Relaxed structures from a DFT study of one Ne atom in hydrogenated amorphous silicon, with 10% H (modelled as H12Si108)

They can include metastable forms, forms that only their symmetry keeps from distorting, and reference structures, such as a clean host or a free molecule. Many lattices were held, and may come from another functional. Learned potentials proposed many of the starting structures, and made any amorphous part.

A cell of the film with one added Ne (12 H, 1 Ne and 108 Si atoms), relaxed in r2SCAN+rVV10:
121
Lattice="12.8895 0.1706 -0.2173 0.1676 13.565 -0.2378 -0.2162 -0.2357 13.3633" pbc="T T T"
H 11.982 3.517 -0.234
Si 12.381 2.086 -0.14
Si 4.002 8.969 0.124
Si 11.501 10.664 0.197
Si 4.781 13.231 0.181
Si 6.198 6.154 0.369
Si 8.459 5.29 0.555
H 11.024 7.072 0.566
Si 9.558 7.342 0.639
Si 0.876 11.087 0.69
H 11.266 13.475 1.039
Si 3.165 3.366 1.213
H 1.855 4.088 1.227
Si 7.216 9.92 1.192
Si 8.55 13.32 1.215
Si 6.55 12.13 1.325
Si 5.691 8.176 1.506
Si 7.125 1.818 1.726
Si 11.984 0.987 1.849
Si 4.795 4.952 1.802
Si 2.746 10.012 1.835
Ne 0.086 7.575 1.9
Si 3.169 13.385 1.898
Si 0.944 12.862 2.166
Si 8.188 3.781 2.335
Si 9.085 9.033 2.274
Si 10.875 10.541 2.519
H 10.915 6.56 2.936
Si 3.375 1.86 3.012
H 12.802 4.7 3.24
Si 9.662 12.585 3.163
Si 3.549 6.176 3.303
Si 3.877 11.648 3.269
Si 2.557 8.236 3.428
Si 6.429 4.741 3.52
Si 6.005 12.572 3.535
Si 5.603 1.425 3.597
Si 10.701 1.042 3.762
Si 4.938 8.143 3.764
Si 9.368 2.883 4.133
Si 10.515 6.743 4.364
Si 8.636 8.152 4.393
Si 12.412 10.377 4.39
Si 0.669 12.281 4.464
Si 6.678 6.865 4.628
Si 7.97 12.009 4.721
Si 0.427 4.627 4.861
Si 2.741 4.72 5.037
Si 2.725 2.314 5.227
Si 5.924 3.192 5.201
Si 1.095 8.415 5.259
Si 2.836 12.021 5.296
Si 10.101 4.695 5.371
Si 12.159 0.695 5.469
Si 12.512 6.832 5.543
Si 7.913 2.186 5.833
Si 8.625 10.042 5.852
Si 0.498 2.552 5.981
H 11.249 4.219 6.206
Si 10.94 10.696 6.198
Si 7.573 0.044 6.649
Si 3.368 0.485 6.681
Si 6.763 6.303 6.885
Si 3.325 10.415 6.926
Si 11.372 12.941 6.892
Si 2.763 8.111 7.045
Si 3.259 5.652 7.123
Si 5.308 4.493 7.154
Si 8.826 5.259 7.186
Si 5.453 -0.041 7.688
Si 12.095 7.306 7.844
Si 8.364 3.126 7.882
Si 12.12 9.653 7.918
Si 7.374 10.08 7.908
Si 5.273 11.259 8.053
Si 9.421 13.345 8.054
Si 1.29 10.698 8.207
Si 0.81 2.898 8.3
Si 1.919 0.85 8.644
Si 6.66 7.932 8.592
Si 0.351 12.784 8.562
Si 10.165 6.265 8.764
Si 6.302 3.34 8.954
Si 2.128 4.72 9.052
Si 9.769 1.886 9.211
Si 8.953 11.323 9.275
Si 2.573 7.99 9.446
Si 11.866 2.974 9.601
Si 5.508 1.209 9.682
Si 0.791 6.524 9.691
Si 8.27 6.938 9.939
Si 11.113 10.463 9.894
Si 4.856 7.624 10.095
Si 2.2 10.116 10.237
Si 4.342 11.013 10.217
Si 12.324 12.484 10.447
Si 7.207 4.87 10.491
Si 3.285 1.002 10.606
Si 10.892 4.943 10.593
H 12.545 2.195 10.69
Si 3.343 4.571 11.202
Si 6.961 0.516 11.433
Si 8.978 1.77 11.374
Si 12.29 6.748 11.389
Si 8.083 11.862 11.369
Si 5.32 5.777 11.454
Si 5.101 9.371 11.609
Si 3.414 12.599 11.572
Si 11.047 8.877 11.69
Si 8.96 4.089 11.847
Si 8.845 8.102 11.898
Si 1.315 11.543 11.904
Si 10.812 0.406 11.972
H 2.375 5.334 12.059
Si 7.288 9.81 12.253
Si 3.63 2.547 12.369
H 0.149 6.254 12.856
Si 9.845 12.325 12.894
H 2.843 7.66 13.028
H 0.731 1.557 13.12
Si 5.59 1.389 13.158

A cell of the film with one added Ne (12 H, 1 Ne and 108 Si atoms), relaxed in r2SCAN+rVV10:
121
Lattice="12.8895 0.1706 -0.2173 0.1676 13.565 -0.2378 -0.2162 -0.2357 13.3633" pbc="T T T"
Si 12.395 2.06 -0.157
Si 3.995 8.963 0.117
Si 11.497 10.66 0.195
Si 4.781 13.233 0.182
Si 6.214 6.16 0.374
Si 8.487 5.304 0.562
H 11.052 7.192 0.604
Si 9.571 7.372 0.652
Si 0.87 11.085 0.685
H 11.262 13.478 1.039
Si 3.182 3.353 1.211
H 1.875 4.073 1.223
Ne 12.592 5.436 1.184
Si 7.2 9.926 1.193
Si 8.551 13.322 1.215
Si 6.548 12.136 1.326
Si 5.679 8.177 1.509
Si 7.125 1.821 1.725
Si 11.985 0.988 1.845
Si 4.807 4.944 1.797
Si 2.732 10.002 1.826
Si 3.168 13.377 1.898
Si 0.941 12.858 2.164
Si 8.188 3.786 2.333
Si 9.066 9.05 2.281
Si 10.871 10.542 2.518
H 10.933 6.601 2.938
Si 3.377 1.851 3.016
Si 9.666 12.59 3.164
H 12.745 4.631 3.328
Si 3.544 6.16 3.292
Si 3.874 11.636 3.266
Si 2.503 8.2 3.389
Si 6.43 4.743 3.524
Si 6.002 12.569 3.537
Si 5.604 1.422 3.599
Si 10.706 1.048 3.761
Si 4.902 8.147 3.76
Si 9.363 2.882 4.129
Si 10.507 6.754 4.362
Si 8.62 8.157 4.394
Si 12.408 10.374 4.388
Si 0.668 12.278 4.464
Si 6.656 6.873 4.626
Si 7.971 12.012 4.72
Si 0.417 4.615 4.916
Si 2.734 4.714 5.036
Si 2.724 2.31 5.23
Si 5.924 3.191 5.203
Si 1.084 8.405 5.249
Si 2.836 12.019 5.293
Si 10.091 4.701 5.357
Si 12.159 0.692 5.472
Si 12.498 6.834 5.557
Si 7.914 2.187 5.834
Si 8.62 10.044 5.854
Si 0.505 2.539 6.014
H 11.248 4.223 6.177
Si 10.936 10.694 6.196
Si 7.575 0.046 6.649
Si 3.371 0.481 6.682
Si 6.765 6.305 6.883
Si 3.325 10.412 6.92
Si 11.37 12.938 6.891
Si 2.765 8.107 7.032
Si 3.263 5.648 7.119
Si 5.313 4.493 7.157
Si 8.832 5.265 7.184
Si 5.456 -0.044 7.688
Si 12.09 7.311 7.849
Si 8.369 3.131 7.881
Si 12.117 9.654 7.916
Si 7.373 10.08 7.91
Si 5.272 11.255 8.05
Si 9.421 13.35 8.055
Si 1.29 10.693 8.201
Si 0.825 2.887 8.324
Si 6.665 7.93 8.594
Si 0.352 12.78 8.558
Si 1.928 0.838 8.651
Si 10.168 6.262 8.772
Si 6.309 3.34 8.956
Si 2.134 4.721 9.055
Si 9.773 1.891 9.213
Si 8.95 11.327 9.274
Si 2.579 7.99 9.435
Si 11.873 2.972 9.613
Si 5.515 1.206 9.681
Si 0.794 6.529 9.681
Si 8.271 6.936 9.945
Si 11.108 10.467 9.887
Si 4.859 7.62 10.093
Si 2.2 10.113 10.232
Si 4.341 11.011 10.214
Si 12.325 12.478 10.44
Si 7.214 4.867 10.498
Si 3.294 0.994 10.608
Si 10.908 4.946 10.604
H 12.541 2.185 10.702
Si 3.349 4.572 11.206
Si 6.967 0.517 11.433
Si 8.985 1.772 11.378
Si 12.299 6.774 11.379
Si 8.081 11.861 11.369
Si 5.328 5.777 11.459
Si 5.097 9.369 11.606
Si 3.416 12.593 11.574
Si 11.041 8.886 11.679
Si 8.972 4.093 11.854
Si 8.843 8.108 11.902
Si 1.314 11.539 11.899
Si 10.812 0.392 11.966
H 2.379 5.332 12.065
Si 7.281 9.812 12.255
Si 3.638 2.544 12.364
H 0.188 6.335 12.837
Si 9.842 12.32 12.894
H 2.841 7.652 13.016
H 0.745 1.518 13.111
H 11.783 3.25 13.078
Si 5.593 1.389 13.155

A cell of the film with one added Ne (12 H, 1 Ne and 108 Si atoms), relaxed in r2SCAN+rVV10:
121
Lattice="12.8895 0.1706 -0.2173 0.1676 13.565 -0.2378 -0.2162 -0.2357 13.3633" pbc="T T T"
Si 12.472 1.994 -0.208
Si 3.99 8.968 0.119
Si 11.495 10.659 0.198
Si 4.772 13.233 0.181
Si 6.192 6.163 0.373
Si 8.456 5.309 0.564
H 11.045 7.147 0.624
Si 9.564 7.364 0.66
Si 0.867 11.089 0.685
H 11.263 13.5 1.026
Si 3.158 3.359 1.211
H 1.843 4.073 1.223
Si 7.199 9.926 1.196
Si 8.546 13.324 1.211
Si 6.543 12.136 1.324
Ne 11.436 4.654 1.47
Si 5.673 8.181 1.512
Si 7.116 1.821 1.726
Si 11.996 1.003 1.828
Si 4.786 4.95 1.799
Si 2.727 10.006 1.829
Si 3.162 13.379 1.901
Si 0.935 12.859 2.168
Si 8.166 3.79 2.334
Si 9.066 9.049 2.285
Si 10.868 10.544 2.52
Si 3.37 1.857 3.013
H 10.963 6.659 2.961
Si 9.666 12.597 3.158
H 12.843 4.728 3.286
Si 3.539 6.168 3.303
Si 3.871 11.638 3.268
Si 2.497 8.206 3.396
Si 6.412 4.744 3.527
Si 5.999 12.572 3.535
Si 5.597 1.425 3.6
Si 10.707 1.061 3.743
Si 4.899 8.154 3.764
Si 9.357 2.889 4.122
Si 10.514 6.772 4.379
Si 8.616 8.16 4.4
Si 12.405 10.378 4.392
Si 0.664 12.281 4.466
Si 6.651 6.875 4.628
Si 7.971 12.02 4.718
Si 0.439 4.644 4.909
Si 2.751 4.722 5.056
Si 2.724 2.315 5.228
Si 5.919 3.191 5.208
Si 10.095 4.706 5.348
Si 1.082 8.412 5.259
Si 2.832 12.02 5.295
Si 12.152 0.702 5.463
Si 12.502 6.841 5.58
Si 7.915 2.191 5.832
Si 8.615 10.051 5.853
Si 0.499 2.553 5.99
H 11.247 4.223 6.173
Si 10.932 10.696 6.199
Si 7.572 0.05 6.65
Si 3.366 0.484 6.681
Si 6.767 6.307 6.885
Si 3.323 10.414 6.923
Si 11.366 12.944 6.885
Si 2.763 8.11 7.041
Si 3.272 5.655 7.137
Si 5.318 4.494 7.166
Si 8.836 5.268 7.18
Si 5.452 -0.04 7.688
Si 8.372 3.135 7.879
Si 12.095 7.31 7.872
Si 12.115 9.653 7.919
Si 7.37 10.083 7.911
Si 5.269 11.26 8.053
Si 9.418 13.349 8.056
Si 1.288 10.694 8.203
Si 0.816 2.896 8.306
Si 1.92 0.846 8.645
Si 6.666 7.931 8.597
Si 0.348 12.781 8.552
Si 10.167 6.26 8.777
Si 6.314 3.339 8.96
Si 2.129 4.721 9.059
Si 9.77 1.89 9.213
Si 8.948 11.324 9.276
Si 2.575 7.991 9.445
Si 11.871 2.969 9.603
Si 5.513 1.208 9.683
Si 0.796 6.525 9.71
Si 11.105 10.454 9.89
Si 8.27 6.935 9.95
Si 4.857 7.623 10.095
Si 2.199 10.116 10.234
Si 4.34 11.014 10.217
Si 12.317 12.467 10.43
Si 7.211 4.867 10.503
Si 3.288 1.001 10.605
Si 10.901 4.937 10.607
H 12.554 2.172 10.676
Si 3.343 4.572 11.207
Si 6.963 0.516 11.437
Si 8.984 1.771 11.381
Si 12.292 6.749 11.408
Si 8.077 11.859 11.371
Si 5.321 5.778 11.457
Si 5.096 9.371 11.609
Si 3.408 12.599 11.571
Si 11.044 8.876 11.69
Si 8.966 4.091 11.863
Si 8.844 8.104 11.91
Si 1.307 11.542 11.897
Si 10.808 0.381 11.952
H 2.377 5.334 12.067
Si 7.281 9.809 12.258
Si 3.628 2.546 12.367
H 0.134 6.271 12.891
Si 9.84 12.317 12.893
H 12.003 3.206 12.959
H 2.837 7.656 13.019
H 0.806 1.312 13.072
Si 5.584 1.389 13.157

A cell of the film with one added Ne (12 H, 1 Ne and 108 Si atoms), relaxed in r2SCAN+rVV10:
121
Lattice="12.8895 0.1706 -0.2173 0.1676 13.565 -0.2378 -0.2162 -0.2357 13.3633" pbc="T T T"
Si 12.32 2.044 -0.091
H 11.863 3.459 -0.135
Si 4.003 8.963 0.116
Si 11.496 10.658 0.195
Si 4.777 13.233 0.18
Si 6.226 6.159 0.369
Si 8.492 5.294 0.556
H 11.071 7.137 0.616
Si 9.589 7.353 0.65
Si 0.873 11.076 0.685
H 11.252 13.386 1.069
Si 3.184 3.366 1.22
Si 7.211 9.921 1.191
Si 8.545 13.314 1.219
H 1.879 4.093 1.26
Si 6.543 12.129 1.325
Si 5.689 8.176 1.506
Si 7.128 1.817 1.726
Si 4.817 4.949 1.794
Si 2.737 9.999 1.825
Si 11.95 0.918 1.869
Si 3.165 13.38 1.897
Si 0.946 12.841 2.174
Si 8.195 3.78 2.331
Si 9.078 9.036 2.277
Si 10.873 10.535 2.52
H 10.944 6.593 2.94
Si 3.379 1.852 3.013
H 12.793 4.696 3.245
Si 9.65 12.571 3.171
Si 3.56 6.165 3.292
Si 3.869 11.637 3.265
Si 2.512 8.201 3.388
Si 6.439 4.742 3.52
Si 5.996 12.564 3.535
Si 5.605 1.419 3.598
Si 10.685 1.023 3.782
Si 4.914 8.156 3.758
Si 9.367 2.878 4.13
Si 10.515 6.748 4.364
Si 8.628 8.151 4.393
Si 12.409 10.37 4.39
Si 0.669 12.271 4.473
Si 6.661 6.873 4.621
Si 7.957 11.999 4.722
Si 0.426 4.625 4.864
Si 2.741 4.717 5.03
Si 2.726 2.312 5.225
Si 5.92 3.194 5.197
Si 1.09 8.407 5.247
Si 2.837 12.018 5.297
Si 10.101 4.694 5.359
Si 12.162 0.689 5.476
Si 12.511 6.829 5.549
Si 7.907 2.185 5.825
Si 8.622 10.039 5.854
Si 0.5 2.551 5.985
H 11.248 4.22 6.195
Si 10.938 10.691 6.198
Si 7.568 0.044 6.642
Si 3.367 0.485 6.681
Si 6.763 6.31 6.879
Si 3.327 10.415 6.925
Si 11.373 12.936 6.896
Si 2.766 8.111 7.033
Si 3.259 5.654 7.114
Si 5.309 4.499 7.152
Si 8.828 5.265 7.174
Si 5.451 -0.038 7.688
Si 12.109 7.305 7.847
Si 8.355 3.134 7.87
Si 12.124 9.651 7.917
Si 7.375 10.084 7.907
Si 9.415 13.346 8.046
Si 5.274 11.261 8.052
Si 1.292 10.699 8.206
Si 0.816 2.901 8.305
Si 1.919 0.851 8.646
Si 6.669 7.936 8.589
Si 0.351 12.784 8.567
Si 10.174 6.269 8.75
Si 6.301 3.347 8.952
Si 2.144 4.725 9.056
Si 9.756 1.89 9.193
Si 8.949 11.328 9.272
Si 2.584 7.993 9.438
Si 11.85 2.967 9.582
Si 5.506 1.214 9.681
Si 0.803 6.529 9.697
Si 8.289 6.949 9.929
Si 11.109 10.47 9.885
Si 4.868 7.631 10.091
Si 2.206 10.116 10.234
Si 4.344 11.023 10.217
Si 12.324 12.482 10.449
Si 7.247 4.875 10.472
Si 3.285 1.017 10.609
Si 10.895 4.948 10.579
H 12.491 2.154 10.667
Si 3.42 4.596 11.184
Si 6.958 0.516 11.43
Si 8.977 1.768 11.362
Si 5.385 5.792 11.443
Si 12.282 6.774 11.383
Si 8.075 11.858 11.366
Si 5.101 9.377 11.606
Si 3.41 12.609 11.57
Si 11.042 8.89 11.678
Si 8.979 4.088 11.844
Si 8.851 8.101 11.902
Si 1.315 11.541 11.902
Si 10.794 0.388 11.97
H 2.52 5.445 12.031
Ne 0.733 3.868 12.185
Si 7.286 9.806 12.253
Si 3.649 2.569 12.368
H 0.125 6.318 12.869
Si 9.831 12.312 12.895
H 2.845 7.656 13.015
Si 5.592 1.388 13.16
H 0.674 1.556 13.184

A cell of the film with one added Ne (12 H, 1 Ne and 108 Si atoms), relaxed in r2SCAN+rVV10:
121
Lattice="12.8895 0.1706 -0.2173 0.1676 13.565 -0.2378 -0.2162 -0.2357 13.3633" pbc="T T T"
H 12.002 3.541 -0.218
Si 12.399 2.108 -0.125
Si 4.017 8.992 0.141
Si 11.516 10.683 0.213
Si 4.795 13.257 0.198
Si 6.214 6.177 0.385
Si 8.475 5.314 0.571
H 11.037 7.105 0.583
Si 9.571 7.368 0.656
Si 0.891 11.107 0.707
H 11.281 13.5 1.056
Si 3.179 3.391 1.229
H 1.869 4.113 1.242
Si 7.231 9.946 1.209
Si 8.566 13.343 1.232
Si 6.565 12.155 1.342
Si 5.707 8.2 1.522
Si 7.141 1.843 1.743
Si 4.808 4.978 1.818
Si 12 1.011 1.865
Si 2.76 10.035 1.852
Si 3.183 13.409 1.915
Ne 0.136 7.382 1.954
Si 0.958 12.884 2.182
Si 9.098 9.057 2.292
Si 8.203 3.806 2.353
Si 10.891 10.56 2.535
Si 3.389 1.885 3.027
H 10.922 6.583 2.954
Si 9.679 12.607 3.179
H 12.816 4.728 3.255
Si 3.564 6.202 3.319
Si 3.891 11.673 3.286
Si 2.573 8.262 3.448
Si 6.442 4.765 3.537
Si 5.618 1.449 3.612
Si 6.02 12.597 3.551
Si 10.716 1.065 3.777
Si 4.954 8.168 3.78
Si 9.383 2.907 4.15
Si 10.528 6.767 4.383
Si 8.649 8.175 4.412
Si 12.428 10.398 4.406
Si 0.684 12.304 4.48
Si 6.692 6.889 4.646
Si 7.985 12.034 4.737
Si 0.442 4.652 4.876
Si 2.756 4.745 5.053
Si 2.741 2.339 5.242
Si 5.937 3.215 5.218
Si 1.11 8.439 5.277
Si 2.851 12.045 5.313
Si 10.116 4.718 5.389
Si 12.175 0.718 5.485
Si 12.527 6.856 5.559
Si 7.927 2.21 5.85
Si 8.639 10.067 5.869
Si 0.513 2.576 5.996
H 11.263 4.244 6.225
Si 10.955 10.719 6.214
Si 7.588 0.068 6.666
Si 3.382 0.51 6.698
Si 6.777 6.326 6.903
Si 3.34 10.44 6.943
Si 11.388 12.964 6.908
Si 3.274 5.676 7.139
Si 2.778 8.137 7.063
Si 5.322 4.516 7.172
Si 8.84 5.283 7.203
Si 5.468 -0.016 7.705
Si 8.378 3.15 7.9
Si 12.11 7.331 7.86
Si 12.135 9.677 7.935
Si 7.389 10.105 7.925
Si 5.289 11.284 8.07
Si 9.436 13.369 8.07
Si 1.305 10.722 8.223
Si 0.825 2.922 8.315
Si 6.676 7.956 8.609
Si 0.366 12.808 8.579
Si 1.934 0.874 8.661
Si 10.18 6.288 8.78
Si 6.317 3.364 8.971
Si 2.143 4.743 9.068
Si 9.784 1.909 9.228
Si 8.968 11.347 9.291
Si 2.589 8.015 9.463
Si 11.881 2.997 9.617
Si 5.523 1.232 9.7
Si 0.806 6.548 9.706
Si 11.128 10.487 9.911
Si 8.285 6.962 9.955
Si 4.871 7.649 10.112
Si 4.357 11.038 10.234
Si 2.216 10.14 10.254
Si 7.222 4.894 10.507
Si 12.339 12.507 10.464
Si 3.3 1.027 10.623
Si 10.907 4.966 10.608
H 12.56 2.218 10.706
Si 3.36 4.595 11.217
Si 8.994 1.794 11.392
Si 12.304 6.771 11.403
Si 8.098 11.886 11.386
Si 6.976 0.54 11.45
Si 5.336 5.802 11.47
Si 5.116 9.395 11.626
Si 3.428 12.623 11.589
Si 11.061 8.899 11.704
Si 8.975 4.113 11.863
Si 8.859 8.127 11.915
Si 1.33 11.566 11.921
Si 10.828 0.429 11.989
H 2.392 5.359 12.073
Si 7.302 9.835 12.27
Si 3.646 2.572 12.385
H 0.163 6.278 12.869
Si 9.86 12.347 12.911
H 2.858 7.683 13.046
H 0.748 1.577 13.136
Si 5.605 1.414 13.175

A cell of the film with one added Ne (12 H, 1 Ne and 108 Si atoms), relaxed in r2SCAN+rVV10:
121
Lattice="12.8895 0.1706 -0.2173 0.1676 13.565 -0.2378 -0.2162 -0.2357 13.3633" pbc="T T T"
H 11.993 3.514 -0.213
Si 12.39 2.081 -0.132
Si 4.004 8.951 0.084
Si 11.502 10.668 0.197
Si 4.791 13.251 0.175
Si 6.223 6.156 0.346
Si 8.493 5.308 0.547
H 11.074 7.146 0.629
Si 9.592 7.364 0.653
Si 0.88 11.079 0.686
H 11.269 13.464 1.033
Si 3.175 3.358 1.2
H 1.89 4.125 1.213
Si 7.187 9.911 1.194
Si 8.553 13.323 1.205
Si 6.553 12.133 1.31
Si 5.664 8.153 1.5
Si 7.133 1.825 1.711
Si 11.992 0.968 1.849
Si 4.881 4.863 1.752
Si 2.747 9.972 1.799
Si 3.15 13.425 1.857
Si 0.946 12.841 2.185
Si 8.215 3.778 2.311
Si 9.069 9.049 2.276
Si 10.869 10.548 2.521
Si 3.378 1.875 3.018
H 10.935 6.609 2.96
Si 3.586 6.043 3.226
Si 2.339 7.935 3.163
Si 9.66 12.587 3.155
H 12.744 4.687 3.269
Si 3.883 11.758 3.266
Si 6.469 4.728 3.513
Si 6.031 12.598 3.517
Si 5.612 1.442 3.584
Si 4.803 8.094 3.718
Si 10.705 1.031 3.756
Si 9.351 2.851 4.114
Si 10.437 6.723 4.364
Si 8.574 8.158 4.383
Si 12.41 10.331 4.382
Si 0.698 12.282 4.505
Si 6.603 6.871 4.591
Ne 2.497 9.972 4.569
Si 7.973 12.02 4.722
Si 0.387 4.595 4.885
Si 2.707 4.729 5.027
Si 2.716 2.355 5.228
Si 5.933 3.197 5.194
Si 0.965 8.192 5.156
Si 10.052 4.666 5.348
Si 2.908 12.239 5.366
Si 12.147 0.678 5.469
Si 12.389 6.731 5.617
Si 7.911 2.18 5.832
Si 8.611 10.044 5.848
Si 0.484 2.524 5.995
H 11.211 4.184 6.167
Si 10.935 10.684 6.184
Si 7.577 0.046 6.657
Si 3.404 0.633 6.745
Si 6.752 6.312 6.857
Si 11.366 12.929 6.89
Si 2.738 8.153 6.959
Si 3.339 10.534 6.987
Si 5.299 4.501 7.143
Si 3.262 5.685 7.099
Si 8.817 5.271 7.178
Si 5.471 -0.013 7.714
Si 8.362 3.134 7.876
Si 12.07 7.311 7.887
Si 12.119 9.657 7.91
Si 7.378 10.088 7.913
Si 5.298 11.289 8.101
Si 9.424 13.348 8.06
Si 1.281 10.718 8.216
Si 0.797 2.921 8.305
Si 6.656 7.934 8.577
Si 0.348 12.804 8.56
Si 1.912 0.888 8.669
Si 10.145 6.267 8.777
Si 6.301 3.352 8.945
Si 2.131 4.739 9.031
Si 9.769 1.896 9.207
Si 8.957 11.326 9.279
Si 2.566 8.015 9.383
Si 11.861 2.99 9.606
Si 5.519 1.227 9.701
Si 0.799 6.539 9.697
Si 8.257 6.948 9.945
Si 11.12 10.475 9.889
Si 4.842 7.629 10.063
Si 2.205 10.124 10.236
Si 4.345 11.027 10.243
Si 12.326 12.5 10.444
Si 7.204 4.877 10.485
Si 3.289 1.007 10.612
Si 10.893 4.955 10.599
H 12.539 2.209 10.694
Si 3.341 4.573 11.188
Si 6.973 0.521 11.438
Si 8.985 1.778 11.374
Si 5.314 5.784 11.437
Si 12.299 6.761 11.398
Si 8.085 11.861 11.373
Si 5.111 9.363 11.593
Si 3.407 12.609 11.585
Si 11.056 8.89 11.684
Si 8.963 4.098 11.84
Si 8.86 8.108 11.904
Si 1.31 11.551 11.903
Si 10.815 0.414 11.973
H 2.367 5.332 12.043
Si 7.29 9.806 12.258
Si 3.633 2.55 12.358
H 0.14 6.277 12.881
Si 9.851 12.328 12.891
H 2.841 7.651 12.974
Si 5.597 1.404 13.149
H 0.739 1.553 13.123

A cell of the film with one added Ne (12 H, 1 Ne and 108 Si atoms), relaxed in r2SCAN+rVV10:
121
Lattice="13.5731 0.2809 -0.1255 0.2768 13.2642 -0.0296 -0.1275 -0.0315 12.9481" pbc="T T T"
Si 12.76 11.52 0.026
Si 0.351 1.564 0.097
Si 2.946 10.121 0.093
H 11.306 1.012 0.169
H 12.347 10.098 0.154
Si 1.531 3.508 0.351
Si 7.267 3.375 0.475
Si 10.763 2.32 0.631
H 12.474 7.91 0.571
H 11.873 3.304 0.739
Si 8.755 8.7 1.036
Si 6.851 7.276 1.133
Si 0.287 7.328 1.159
Si 9.038 12.712 1.191
Si 3.38 2.327 1.263
Si 7.632 10.775 1.344
Si 7.148 1.156 1.392
H 11.91 5.929 1.84
Si 0.867 5.165 1.871
Si 3.126 5.792 1.871
Si 7.451 5.121 1.976
Si 2.935 11.345 2.136
Si 12.788 12.33 2.224
Si 0.183 0.793 2.39
H 11.408 9.567 2.427
Si 2.596 0.473 2.503
Si 10.335 8.584 2.781
Si 10.408 1.94 2.864
Si 3.949 3.919 2.921
Si 10.537 12.861 2.94
Si 11.176 6.404 3.044
Si 1.1 8.525 2.998
Si 5.709 8.086 3.073
Si 3.364 7.662 3.199
Si 0.927 10.809 3.312
Si 6.537 10.259 3.399
Si 9.302 5.184 3.471
Si 6.542 0.769 3.622
Si 5.982 4.59 3.721
Si 12.566 2.451 3.768
Si 4.44 11.07 3.893
Si 0.273 4.177 4.017
Si 4.325 0.114 4.174
Si 9.11 3.034 4.438
Si 8.786 12.799 4.587
Si 6.823 2.766 4.805
Si 2.538 4.08 4.83
Si 6.356 6.63 4.815
Si 12.582 6.159 4.918
Si 0.604 7.518 5.011
Si 9.565 8.923 4.985
Si 8.647 6.688 5.123
Si 2.711 6.542 5.177
Si 7.942 10.647 5.261
Si 1.189 11.102 5.66
Si 9.62 1.223 5.88
Si 11.963 1.479 5.885
Si 3.454 10.379 5.921
Si 4.423 0.679 6.435
Si 11.363 9.02 6.561
Si 0.133 9.177 6.58
Si 3.032 2.61 6.659
Si 3.56 8.112 6.687
Si 0.361 13.06 6.778
Si 5.594 7.17 6.912
Si 6.183 2.173 7.047
Si 11.629 6.715 7.031
Si 9.415 5.959 7.181
Ne 1.317 5.221 7.428
Si 6.837 10.782 7.412
Si 4.602 11.757 7.467
Si 1.358 1.563 7.819
Si 8.39 1.833 7.77
Si 11.558 2.644 7.926
Si 4.515 3.429 8.262
Si 9.55 3.832 8.27
Si 6.582 8.655 8.382
Si 10.23 9.562 8.536
Si 4.806 5.737 8.61
Si 8.711 7.714 8.577
Si 0.892 8.456 8.782
Si 3.181 7.601 8.938
Si 8.621 11.307 8.861
Si 13.427 12.737 8.856
Si 13.522 3.161 9.04
Si 12.777 7.154 9.116
Si 8.93 0.291 9.427
Si 11.274 0.851 9.54
Si 3.308 11.578 9.459
Si 1.662 0.228 9.676
Si 1.104 10.608 9.733
Si 0.215 4.97 10.185
Si 4.965 8.577 10.235
Si 6.366 5.601 10.447
Si 11.335 8.642 10.399
Si 9.746 4.553 10.52
Si 3.944 2.958 10.568
Si 8.516 6.524 10.551
Si 7.585 1.441 11.017
Si 12.497 2.238 11.001
Si 8.318 10.463 11.038
H 12.339 9.518 11.061
Si 6.161 3.424 11.234
Si 11.947 4.512 11.291
H 1.188 8.217 11.262
Si 4.392 10.543 11.32
Si 2.268 4.519 11.378
H 9.468 11.219 11.635
Si 9.303 8.38 11.713
Si 1.797 0.216 11.97
Si 5.452 7.034 12.02
Si 1.147 11.295 12.005
Si 8.992 2.958 12.112
H 11.635 12.163 12.092
Si 3.912 1.214 12.175
Si 6.444 11.211 12.242
Si 6.051 0.268 12.402
Si 3.326 6.254 12.563
Si 1.811 7.996 12.613
H 11.883 5.084 12.668
H 9.529 12.742 12.788
